Relaxed structures from a DFT study of SiH2N(C(CH3)(NCH3))(CH3) adsorbed on Co/Si-terminated CoSi(100)

They can include metastable forms and reference structures, such as a clean host or a free molecule. Learned potentials proposed many of the starting structures, and made any amorphous part.

A slab (C4Co48H11N2Si49), relaxed in rev-vdW-DF2 with the first 48 atoms held:
114
Lattice="12.4992 0 0 -3.1248 9.3744 0 0 0 25" pbc="T T F"
Co 0 2.219 6
Co 6.25 2.219 6
Co 3.125 5.344 6
Co 9.374 5.344 6
Co 0 8.469 6
Co 6.25 8.469 6
Si 0.983 0 6.055
Si 7.232 0 6.055
Si 4.107 3.125 6.055
Si 10.357 3.125 6.055
Si 0.983 6.25 6.055
Si 7.232 6.25 6.055
Si 4.687 0.58 6.874
Si 10.937 0.58 6.874
Co 2.468 1.562 6.929
Co 8.718 1.562 6.929
Si 1.562 3.704 6.874
Si 7.812 3.704 6.874
Co -0.657 4.687 6.929
Co 5.593 4.687 6.929
Si -1.562 6.829 6.874
Si 4.687 6.829 6.874
Co 2.468 7.812 6.929
Co 8.718 7.812 6.929
Co 4.687 2.468 8.21
Co 10.937 2.468 8.21
Co 1.562 5.593 8.21
Co 7.812 5.593 8.21
Co -1.562 8.718 8.21
Co 4.687 8.718 8.21
Si 0.58 1.562 8.264
Si 6.829 1.562 8.264
Si 3.704 4.687 8.264
Si 9.954 4.687 8.264
Si 0.58 7.812 8.264
Si 6.829 7.812 8.264
Co 5.344 0 9.139
Co 11.594 0 9.139
Si 3.125 0.983 9.084
Si 9.374 0.983 9.084
Co 2.219 3.125 9.139
Co 8.469 3.125 9.139
Si 0 4.107 9.084
Si 6.25 4.107 9.084
Co -0.906 6.25 9.139
Co 5.344 6.25 9.139
Si 3.125 7.232 9.084
Si 9.374 7.232 9.084
Co 0.013 2.226 10.422
Co 6.255 2.215 10.422
Co 3.149 5.343 10.419
Co 9.393 5.356 10.428
Co -0.007 8.457 10.44
Co 6.26 8.461 10.425
Si 4.109 3.123 10.495
Si 10.357 3.137 10.472
Si 0.989 6.253 10.482
Si 7.237 6.256 10.501
Si -2.151 9.353 10.521
Si 4.105 9.37 10.49
Si 4.686 0.563 11.303
Si 10.929 0.578 11.29
Co 2.476 1.508 11.328
Co 8.717 1.546 11.288
Si 1.594 3.696 11.282
Si 7.811 3.695 11.3
Co -0.645 4.686 11.328
Co 5.616 4.665 11.312
Si -1.526 6.822 11.324
Si 4.698 6.821 11.306
Co 2.487 7.784 11.306
Co 8.74 7.795 11.367
Co 4.729 2.484 12.606
Co 10.955 2.506 12.577
Co 1.633 5.598 12.58
Co 7.858 5.599 12.622
Co 4.735 8.748 12.614
Si 6.849 1.55 12.842
Si 0.586 1.611 12.769
Si 9.992 4.63 12.832
Si 0.624 7.763 12.846
Si 6.863 7.815 12.847
Co -1.54 8.68 12.761
Si 3.749 4.671 12.861
Si 9.426 0.982 13.444
Co 2.221 3.064 13.391
Co 8.444 3.077 13.422
Si 0.118 4.025 13.43
Co 5.344 6.209 13.411
Co 2.207 9.313 13.406
Co 11.563 0.044 13.453
Si 3.229 0.935 13.492
Si 6.332 4.071 13.48
Co -0.846 6.115 13.523
Si 9.462 6.998 13.491
Si 3.226 7.199 13.476
Si -2.415 9.03 14.828
H 11.608 0.219 15.037
H 1.24 5.888 15.451
N -0.822 6.259 15.46
N 9.551 7.213 15.481
H 7.478 7.551 15.544
H 1.331 0.214 16.075
C 0.416 5.896 16.171
C -1.843 6.643 16.166
C 8.256 7.139 16.198
H 8.009 6.088 16.41
H 0.332 4.884 16.601
H 0.655 6.618 16.965
H 8.271 7.723 17.13
C -1.91 6.622 17.665
H 9.746 6 18
H -0.999 6.217 18.109
H -2.076 7.636 18.063

A slab (C4Co48H11N2Si49), relaxed in rev-vdW-DF2 with the first 48 atoms held:
114
Lattice="12.4992 0 0 -3.1248 9.3744 0 0 0 25" pbc="T T F"
Co 0 2.219 6
Co 6.25 2.219 6
Co 3.125 5.344 6
Co 9.374 5.344 6
Co 0 8.469 6
Co 6.25 8.469 6
Si 0.983 0 6.055
Si 7.232 0 6.055
Si 4.107 3.125 6.055
Si 10.357 3.125 6.055
Si 0.983 6.25 6.055
Si 7.232 6.25 6.055
Si 4.687 0.58 6.874
Si 10.937 0.58 6.874
Co 2.468 1.562 6.929
Co 8.718 1.562 6.929
Si 1.562 3.704 6.874
Si 7.812 3.704 6.874
Co -0.657 4.687 6.929
Co 5.593 4.687 6.929
Si -1.562 6.829 6.874
Si 4.687 6.829 6.874
Co 2.468 7.812 6.929
Co 8.718 7.812 6.929
Co 4.687 2.468 8.21
Co 10.937 2.468 8.21
Co 1.562 5.593 8.21
Co 7.812 5.593 8.21
Co -1.562 8.718 8.21
Co 4.687 8.718 8.21
Si 0.58 1.562 8.264
Si 6.829 1.562 8.264
Si 3.704 4.687 8.264
Si 9.954 4.687 8.264
Si 0.58 7.812 8.264
Si 6.829 7.812 8.264
Co 5.344 0 9.139
Co 11.594 0 9.139
Si 3.125 0.983 9.084
Si 9.374 0.983 9.084
Co 2.219 3.125 9.139
Co 8.469 3.125 9.139
Si 0 4.107 9.084
Si 6.25 4.107 9.084
Co -0.906 6.25 9.139
Co 5.344 6.25 9.139
Si 3.125 7.232 9.084
Si 9.374 7.232 9.084
Co 0.01 2.22 10.427
Co 6.26 2.217 10.427
Co 3.14 5.339 10.426
Co 9.384 5.354 10.42
Co 0.016 8.468 10.418
Co 6.264 8.465 10.425
Si 4.108 3.122 10.497
Si 10.358 3.126 10.485
Si 0.983 6.251 10.493
Si 7.237 6.254 10.502
Si -2.142 9.367 10.488
Si 4.107 9.369 10.493
Si 4.693 0.564 11.307
Si 10.955 0.565 11.329
Co 2.484 1.524 11.308
Co 8.728 1.538 11.298
Si 1.569 3.683 11.307
Si 7.819 3.701 11.301
Co -0.648 4.668 11.324
Co 5.616 4.663 11.315
Si -1.548 6.815 11.296
Si 4.694 6.817 11.306
Co 2.488 7.784 11.311
Co 8.722 7.806 11.351
Co 4.725 2.482 12.615
Co 10.973 2.492 12.599
Co 1.617 5.599 12.595
Co 7.875 5.617 12.626
Co -1.531 8.696 12.591
Co 4.743 8.738 12.616
Si 0.597 1.519 12.805
Si 6.855 1.548 12.848
Si 3.731 4.657 12.846
Si 9.993 4.674 12.857
Si 0.61 7.781 12.873
Si 6.861 7.787 12.851
Si 9.45 0.958 13.435
Co 2.198 3.05 13.414
Co 8.465 3.076 13.404
Co -0.855 6.143 13.445
Co 5.334 6.194 13.416
Co 2.209 9.319 13.411
Si 3.208 0.917 13.474
Si 0.101 4.064 13.494
Si 6.348 4.066 13.467
Si 3.219 7.196 13.478
Co 8.488 9.283 13.535
Si 9.47 7.167 13.569
H 11.234 1.957 15.487
N 8.75 9.33 15.471
H 8.885 5.037 15.636
Si -1.165 6.61 15.552
N 9.426 7.08 15.561
H 7.534 6.165 15.91
C 8.597 5.978 16.126
C 11.69 1.236 16.173
H -0.608 7.878 16.151
C 9.154 8.332 16.195
H 0.167 1.637 16.495
H -1.191 5.643 16.715
H 11.043 1.119 17.056
H 8.761 5.88 17.209
C 9.392 8.418 17.675
H -2.477 9.286 17.914
H 9.896 7.519 18.048
H 8.443 8.542 18.222

A slab (C4Co48H11N2Si49), relaxed in rev-vdW-DF2 with the first 48 atoms held:
114
Lattice="12.4992 0 0 -3.1248 9.3744 0 0 0 25" pbc="T T F"
Co 0 2.219 6
Co 6.25 2.219 6
Co 3.125 5.344 6
Co 9.374 5.344 6
Co 0 8.469 6
Co 6.25 8.469 6
Si 0.983 0 6.055
Si 7.232 0 6.055
Si 4.107 3.125 6.055
Si 10.357 3.125 6.055
Si 0.983 6.25 6.055
Si 7.232 6.25 6.055
Si 4.687 0.58 6.874
Si 10.937 0.58 6.874
Co 2.468 1.562 6.929
Co 8.718 1.562 6.929
Si 1.562 3.704 6.874
Si 7.812 3.704 6.874
Co -0.657 4.687 6.929
Co 5.593 4.687 6.929
Si -1.562 6.829 6.874
Si 4.687 6.829 6.874
Co 2.468 7.812 6.929
Co 8.718 7.812 6.929
Co 4.687 2.468 8.21
Co 10.937 2.468 8.21
Co 1.562 5.593 8.21
Co 7.812 5.593 8.21
Co -1.562 8.718 8.21
Co 4.687 8.718 8.21
Si 0.58 1.562 8.264
Si 6.829 1.562 8.264
Si 3.704 4.687 8.264
Si 9.954 4.687 8.264
Si 0.58 7.812 8.264
Si 6.829 7.812 8.264
Co 5.344 0 9.139
Co 11.594 0 9.139
Si 3.125 0.983 9.084
Si 9.374 0.983 9.084
Co 2.219 3.125 9.139
Co 8.469 3.125 9.139
Si 0 4.107 9.084
Si 6.25 4.107 9.084
Co -0.906 6.25 9.139
Co 5.344 6.25 9.139
Si 3.125 7.232 9.084
Si 9.374 7.232 9.084
Co 0.011 2.215 10.425
Co 6.249 2.205 10.436
Co 9.384 5.335 10.423
Co 3.129 5.35 10.417
Co 0.014 8.473 10.418
Co 6.263 8.47 10.428
Si 0.984 0.01 10.499
Si 7.235 0.008 10.492
Si 4.102 3.112 10.491
Si 10.359 3.118 10.501
Si 0.984 6.244 10.472
Si 7.234 6.251 10.493
Si 4.704 0.563 11.338
Si 10.948 0.572 11.308
Co 8.739 1.531 11.319
Co 2.472 1.562 11.346
Si 1.565 3.682 11.318
Si 7.819 3.686 11.295
Co 5.605 4.647 11.305
Co -0.642 4.656 11.308
Si -1.57 6.813 11.297
Si 4.705 6.837 11.284
Co 2.486 7.81 11.336
Co 8.741 7.788 11.312
Co 11.004 2.49 12.634
Co 1.58 5.594 12.591
Co 7.86 5.608 12.602
Co -1.506 8.742 12.617
Co 4.719 8.735 12.617
Co 4.712 2.452 12.654
Si 3.691 4.745 12.697
Si 0.595 7.742 12.699
Si 6.85 1.5 12.874
Si 0.625 1.558 12.917
Si 9.983 4.67 12.857
Si 6.862 7.797 12.862
Co 8.455 3.057 13.397
Si 6.36 4.054 13.439
Co -0.919 6.198 13.413
Co 5.337 6.195 13.368
Co 8.465 9.324 13.408
Si 3.137 0.878 13.524
Si 9.477 0.942 13.478
Co 2.311 3.045 13.549
Si 0.086 4.079 13.482
Si 3.229 7.166 13.493
Si 9.466 7.19 13.47
Co 2.217 9.24 13.58
Si 4.138 3.194 14.829
N 3.983 0.116 15.054
H 2.352 3.098 15.119
H -0.696 8.084 15.267
C 5.096 0.695 15.665
H 4.324 4.425 15.661
C 0.185 8.426 15.828
N 5.053 2.052 15.892
H 0.839 7.563 16.006
H 7.133 2.48 16.111
H 2.795 8.179 16.311
H 6.996 0.182 16.536
C 6.172 2.639 16.637
C 2.823 9.236 16.592
H 6.013 3.719 16.726
H -0.151 8.853 16.788
H 6.239 2.213 17.648
H 2.487 9.339 17.641

A slab (C4Co48H11N2Si49), relaxed in rev-vdW-DF2 with the first 48 atoms held:
114
Lattice="12.4992 0 0 -3.1248 9.3744 0 0 0 25" pbc="T T F"
Co 0 2.219 6
Co 6.25 2.219 6
Co 3.125 5.344 6
Co 9.374 5.344 6
Co 0 8.469 6
Co 6.25 8.469 6
Si 0.983 0 6.055
Si 7.232 0 6.055
Si 4.107 3.125 6.055
Si 10.357 3.125 6.055
Si 0.983 6.25 6.055
Si 7.232 6.25 6.055
Si 4.687 0.58 6.874
Si 10.937 0.58 6.874
Co 2.468 1.562 6.929
Co 8.718 1.562 6.929
Si 1.562 3.704 6.874
Si 7.812 3.704 6.874
Co -0.657 4.687 6.929
Co 5.593 4.687 6.929
Si -1.562 6.829 6.874
Si 4.687 6.829 6.874
Co 2.468 7.812 6.929
Co 8.718 7.812 6.929
Co 4.687 2.468 8.21
Co 10.937 2.468 8.21
Co 1.562 5.593 8.21
Co 7.812 5.593 8.21
Co -1.562 8.718 8.21
Co 4.687 8.718 8.21
Si 0.58 1.562 8.264
Si 6.829 1.562 8.264
Si 3.704 4.687 8.264
Si 9.954 4.687 8.264
Si 0.58 7.812 8.264
Si 6.829 7.812 8.264
Co 5.344 0 9.139
Co 11.594 0 9.139
Si 3.125 0.983 9.084
Si 9.374 0.983 9.084
Co 2.219 3.125 9.139
Co 8.469 3.125 9.139
Si 0 4.107 9.084
Si 6.25 4.107 9.084
Co -0.906 6.25 9.139
Co 5.344 6.25 9.139
Si 3.125 7.232 9.084
Si 9.374 7.232 9.084
Co 0.015 2.232 10.425
Co 6.257 2.212 10.421
Co 3.147 5.34 10.421
Co 9.394 5.352 10.423
Co -0.006 8.457 10.439
Co 6.261 8.464 10.426
Si 4.109 3.122 10.495
Si 10.36 3.136 10.482
Si 0.989 6.255 10.486
Si 7.231 6.254 10.489
Si -2.15 9.365 10.507
Si 4.109 9.369 10.495
Si 4.689 0.562 11.3
Si 10.937 0.58 11.303
Co 2.478 1.513 11.323
Co 8.726 1.539 11.298
Si 1.591 3.697 11.292
Si 7.814 3.68 11.294
Co -0.647 4.695 11.348
Co 5.614 4.662 11.311
Si -1.529 6.816 11.326
Si 4.699 6.821 11.305
Co 2.493 7.785 11.301
Co 8.725 7.804 11.334
Co 4.73 2.478 12.605
Co 10.97 2.505 12.589
Co 1.625 5.603 12.588
Co 7.84 5.576 12.595
Co 4.747 8.747 12.622
Co -1.548 8.668 12.715
Si 0.592 1.606 12.777
Si 9.992 4.647 12.822
Si 6.858 1.547 12.857
Si 3.747 4.668 12.859
Si 0.623 7.77 12.852
Si 6.864 7.821 12.873
Co 2.226 3.061 13.397
Co 8.454 3.075 13.418
Co 5.345 6.203 13.408
Si 9.341 7.046 13.425
Co 2.209 9.312 13.4
Co 11.618 0.005 13.464
Si 3.227 0.922 13.48
Si 9.464 0.976 13.46
Si 0.129 4.039 13.466
Si 6.33 4.054 13.473
Si 3.227 7.198 13.465
Co -0.842 6.12 13.591
Si -2.263 8.858 14.863
H 11.786 0.116 15.053
N 9.637 7.103 15.307
C -1.707 6.158 15.459
N -0.531 6.815 15.452
H 9.645 4.352 15.813
H 1.513 6.835 15.871
H 7.752 7.7 16.013
H 1.462 0.127 16.069
H 0.78 5.231 16.115
H -1.129 4.221 16.187
C 10.507 4.896 16.231
H 8.085 5.964 16.214
C 0.605 6.317 16.211
C 8.527 6.968 16.274
H 10.295 5.121 17.291
H 0.451 6.562 17.278
H 8.884 7.163 17.297

A slab (C4Co48H11N2Si49), relaxed in rev-vdW-DF2 with the first 48 atoms held:
114
Lattice="12.4992 0 0 -3.1248 9.3744 0 0 0 25" pbc="T T F"
Co 0 2.219 6
Co 6.25 2.219 6
Co 3.125 5.344 6
Co 9.374 5.344 6
Co 0 8.469 6
Co 6.25 8.469 6
Si 0.983 0 6.055
Si 7.232 0 6.055
Si 4.107 3.125 6.055
Si 10.357 3.125 6.055
Si 0.983 6.25 6.055
Si 7.232 6.25 6.055
Si 4.687 0.58 6.874
Si 10.937 0.58 6.874
Co 2.468 1.562 6.929
Co 8.718 1.562 6.929
Si 1.562 3.704 6.874
Si 7.812 3.704 6.874
Co -0.657 4.687 6.929
Co 5.593 4.687 6.929
Si -1.562 6.829 6.874
Si 4.687 6.829 6.874
Co 2.468 7.812 6.929
Co 8.718 7.812 6.929
Co 4.687 2.468 8.21
Co 10.937 2.468 8.21
Co 1.562 5.593 8.21
Co 7.812 5.593 8.21
Co -1.562 8.718 8.21
Co 4.687 8.718 8.21
Si 0.58 1.562 8.264
Si 6.829 1.562 8.264
Si 3.704 4.687 8.264
Si 9.954 4.687 8.264
Si 0.58 7.812 8.264
Si 6.829 7.812 8.264
Co 5.344 0 9.139
Co 11.594 0 9.139
Si 3.125 0.983 9.084
Si 9.374 0.983 9.084
Co 2.219 3.125 9.139
Co 8.469 3.125 9.139
Si 0 4.107 9.084
Si 6.25 4.107 9.084
Co -0.906 6.25 9.139
Co 5.344 6.25 9.139
Si 3.125 7.232 9.084
Si 9.374 7.232 9.084
Co 0.011 2.218 10.418
Co 6.25 2.21 10.428
Co 3.134 5.35 10.441
Co 9.385 5.345 10.422
Co 0.018 8.473 10.423
Co 6.26 8.452 10.42
Si 4.098 3.13 10.504
Si 10.36 3.135 10.482
Si 0.987 6.258 10.509
Si 7.227 6.25 10.494
Si -2.132 9.372 10.48
Si 4.115 9.357 10.48
Si 4.699 0.575 11.287
Si 10.935 0.565 11.289
Co 8.764 1.529 11.278
Si 1.577 3.71 11.33
Si 7.813 3.7 11.288
Co 5.593 4.644 11.331
Co -0.64 4.669 11.306
Si -1.553 6.817 11.302
Si 4.688 6.809 11.314
Co 8.738 7.789 11.307
Co 2.493 1.56 11.357
Co 2.461 7.829 11.373
Co 10.97 2.501 12.597
Co 1.6 5.621 12.643
Co 7.854 5.617 12.601
Co -1.514 8.731 12.598
Co 4.734 8.719 12.606
Si 6.921 1.496 12.694
Si 0.555 1.555 12.698
Co 4.737 2.411 12.675
Si 3.711 4.642 12.893
Si 9.98 4.679 12.852
Si 0.619 7.785 12.904
Si 6.86 7.792 12.859
Co 8.459 3.065 13.371
Co -0.926 6.207 13.421
Co 5.321 6.195 13.415
Co 8.459 9.331 13.392
Si 3.151 0.858 13.501
Si 9.475 0.946 13.469
Co 2.162 3.05 13.547
Si 0.06 4.091 13.476
Si 6.351 4.091 13.467
Si 3.215 7.203 13.513
Si 9.459 7.194 13.463
Co 2.216 9.366 13.568
Si 5.428 1.844 14.847
N 2.377 1.634 15.039
H 5.33 0.051 15.137
H 1.073 -0.001 15.273
H 6.656 2.031 15.676
C 2.918 2.746 15.679
C 1.297 0.946 15.78
H 0.373 1.542 15.825
N 4.274 2.727 15.92
H 4.661 4.814 16.146
H 1 3.501 16.32
C 2.053 3.556 16.611
H 2.344 4.614 16.576
C 4.838 3.855 16.669
H 1.653 0.729 16.801
H 5.922 3.716 16.758
H 2.157 3.205 17.655
H 4.41 3.91 17.68
